Relaxed structures: Pca21 HfO2(100) on Fm-3m MnS(100)

2 cells of HfO2(100) on 2 of MnS(100), with [01-1] along [01-1]; the film is strained by +2.7% and +2.1% in the plane and −1.5% along its normal. The learned potential PET-MAD placed the film on the substrate, for up to three pairs of terminations. DFT then relaxed up to 6 Å on each side of the interface, with the rest of the substrate held and the rest of the film rigid, and the same atoms of each slab alone.

The interface (28 Hf, 28 Mn, 56 O and 28 S atoms), relaxed in r2SCAN+rVV10:
140
Lattice="0 7.261 0 -7.2921 0 0 0 0 48" pbc="T T F"
S -5.47 1.75 6.518
S -1.824 1.75 6.518
S -5.47 5.382 6.518
S -1.824 5.382 6.518
Mn -3.648 3.568 6.706
Mn -0.002 3.568 6.706
Mn -3.648 7.199 6.703
Mn -0.002 7.199 6.703
Mn -5.47 1.754 9.138
Mn -1.824 1.754 9.138
Mn -5.47 5.384 9.137
Mn -1.824 5.384 9.137
S -3.646 3.567 9.222
S 0 3.567 9.222
S -3.646 7.198 9.22
S 0 7.198 9.22
S -5.469 1.753 11.794
S -1.823 1.753 11.794
Mn -3.646 3.568 11.794
Mn 0 3.568 11.794
S -5.469 5.383 11.794
S -1.823 5.383 11.794
Mn -3.646 7.199 11.794
Mn 0 7.199 11.794
Mn -5.469 1.768 14.367
Mn -1.823 1.768 14.367
S -3.646 3.584 14.367
S 0 3.584 14.367
Mn -5.469 5.399 14.367
Mn -1.823 5.399 14.367
S -3.646 7.214 14.367
S 0 7.214 14.367
S -5.469 1.784 16.939
S -1.823 1.784 16.939
Mn -3.646 3.599 16.939
Mn 0 3.599 16.939
S -5.469 5.415 16.939
S -1.823 5.415 16.939
Mn -3.646 7.23 16.939
Mn 0 7.23 16.939
S -3.624 3.582 19.485
S -0.02 3.595 19.529
S -7.27 7.213 19.485
S -3.666 7.226 19.529
Mn -1.812 1.735 19.583
Mn -5.478 1.796 19.556
Mn -5.458 5.366 19.582
Mn -1.832 5.427 19.556
Mn -7.239 0.008 21.946
Mn -3.594 3.639 21.946
Mn -3.701 0.038 22.066
Mn -0.055 3.668 22.066
S -1.794 1.735 22.198
S -5.496 1.837 22.179
S -5.44 5.366 22.194
S -1.85 5.467 22.179
O -3.58 3.383 23.95
O -7.225 7.011 23.95
O -0.062 3.536 24.144
O -3.709 7.165 24.143
Hf -5.408 3.235 24.738
Hf -1.762 6.865 24.736
Hf -1.857 3.242 25.017
Hf -5.503 6.873 25.018
O -5.867 1.536 25.674
O -2.221 5.167 25.674
O -1.824 1.318 25.86
O -5.471 4.948 25.862
O -3.69 3.135 26.427
O -0.045 6.766 26.427
O -0.525 3.357 26.781
O -4.171 6.987 26.782
Hf -0.092 1.363 27.341
Hf -3.737 4.994 27.341
Hf -3.704 1.486 27.669
Hf -0.057 5.116 27.668
O -5.654 2.015 28.242
O -2.007 5.645 28.242
O -1.781 1.55 28.622
O -5.427 5.181 28.623
O -3.602 3.395 28.953
O -7.248 7.026 28.953
O -3.853 0.249 29.409
O -0.207 3.88 29.409
Hf -5.485 3.306 29.937
Hf -1.839 6.936 29.937
Hf -1.956 3.189 30.264
Hf -5.602 6.819 30.264
O -6.18 1.57 30.796
O -2.534 5.201 30.796
O -2.036 1.307 31.308
O -5.682 4.937 31.308
O -3.861 3.121 31.466
O -0.215 6.751 31.466
O -0.71 3.386 31.978
O -4.356 7.017 31.978
Hf -0.132 1.373 32.51
Hf -3.778 5.004 32.51
Hf -3.661 1.49 32.838
Hf -0.015 5.121 32.838
O -5.676 2.063 33.366
O -2.03 5.694 33.366
O -1.769 1.575 33.878
O -5.415 5.206 33.878
O -3.591 3.391 34.04
O -7.237 7.021 34.04
O -3.853 0.249 34.553
O -0.207 3.88 34.553
Hf -5.485 3.306 35.081
Hf -1.839 6.936 35.081
Hf -1.956 3.189 35.408
Hf -5.602 6.819 35.408
O -6.18 1.57 35.94
O -2.534 5.201 35.94
O -2.036 1.317 36.391
O -5.682 4.948 36.391
O -3.835 3.131 36.736
O -0.189 6.762 36.736
O -0.642 3.362 37.103
O -4.289 6.992 37.103
Hf -0.13 1.427 37.687
Hf -3.776 5.057 37.687
Hf -3.66 1.455 38.007
Hf -0.014 5.086 38.007
O -5.651 1.823 38.587
O -2.005 5.454 38.587
O -1.802 1.428 38.908
O -5.448 5.059 38.908
O -3.635 3.172 39.517
O -7.281 6.802 39.517
O -0.139 3.529 39.695
O -3.785 7.16 39.695
Hf -5.546 3.201 40.382
Hf -1.9 6.831 40.382
Hf -1.89 3.099 40.549
Hf -5.536 6.729 40.549
O -5.639 1.397 41.27
O -1.993 5.027 41.27
O -1.839 1.33 41.463
O -5.485 4.96 41.463

The strained slab of Pca21 HfO2(100) alone (28 Hf and 56 O atoms), relaxed in r2SCAN+rVV10:
84
Lattice="0 7.261 0 -7.2921 0 0 0 0 30.72" pbc="T T F"
O -3.631 3.195 6.579
O -7.274 6.825 6.579
O -0.058 3.354 6.79
O -3.702 6.985 6.79
Hf -5.395 3.247 7.491
Hf -1.746 6.877 7.491
Hf -1.862 3.258 7.654
Hf -5.505 6.888 7.654
O -5.857 1.507 8.343
O -2.211 5.138 8.343
O -1.848 1.354 8.531
O -5.494 4.985 8.531
O -3.751 3.161 9.123
O -0.106 6.791 9.123
O -0.506 3.366 9.461
O -4.152 6.996 9.462
Hf -0.105 1.384 10.031
Hf -3.751 5.014 10.031
Hf -3.717 1.496 10.351
Hf -0.071 5.127 10.351
O -5.666 2.016 10.927
O -2.02 5.646 10.927
O -1.793 1.557 11.302
O -5.439 5.187 11.302
O -3.614 3.402 11.643
O -7.26 7.033 11.643
O -3.866 0.259 12.096
O -0.221 3.89 12.096
Hf -5.498 3.316 12.624
Hf -1.852 6.947 12.624
Hf -1.969 3.199 12.951
Hf -5.615 6.83 12.951
O -6.194 1.581 13.483
O -2.548 5.211 13.483
O -2.05 1.317 13.995
O -5.696 4.947 13.995
O -3.875 3.131 14.153
O -0.229 6.761 14.153
O -0.724 3.397 14.665
O -4.37 7.027 14.665
Hf -0.145 1.384 15.197
Hf -3.791 5.014 15.197
Hf -3.675 1.501 15.525
Hf -0.029 5.131 15.525
O -5.689 2.074 16.053
O -2.043 5.704 16.053
O -1.782 1.586 16.565
O -5.428 5.216 16.565
O -3.604 3.401 16.727
O -7.25 7.032 16.727
O -3.866 0.259 17.24
O -0.221 3.89 17.24
Hf -5.498 3.316 17.768
Hf -1.852 6.947 17.768
Hf -1.969 3.199 18.095
Hf -5.615 6.83 18.095
O -6.194 1.581 18.627
O -2.548 5.211 18.627
O -2.049 1.328 19.078
O -5.696 4.958 19.078
O -3.849 3.142 19.423
O -0.203 6.772 19.423
O -0.656 3.372 19.791
O -4.302 7.003 19.791
Hf -0.143 1.437 20.374
Hf -3.789 5.067 20.374
Hf -3.673 1.466 20.694
Hf -0.027 5.096 20.694
O -5.665 1.834 21.274
O -2.019 5.464 21.274
O -1.815 1.438 21.595
O -5.461 5.069 21.595
O -3.649 3.182 22.204
O -0.003 6.813 22.204
O -0.152 3.539 22.382
O -3.799 7.17 22.382
Hf -5.559 3.211 23.069
Hf -1.913 6.841 23.069
Hf -1.903 3.109 23.236
Hf -5.549 6.74 23.236
O -5.653 1.407 23.958
O -2.007 5.037 23.958
O -1.852 1.34 24.15
O -5.498 4.971 24.15
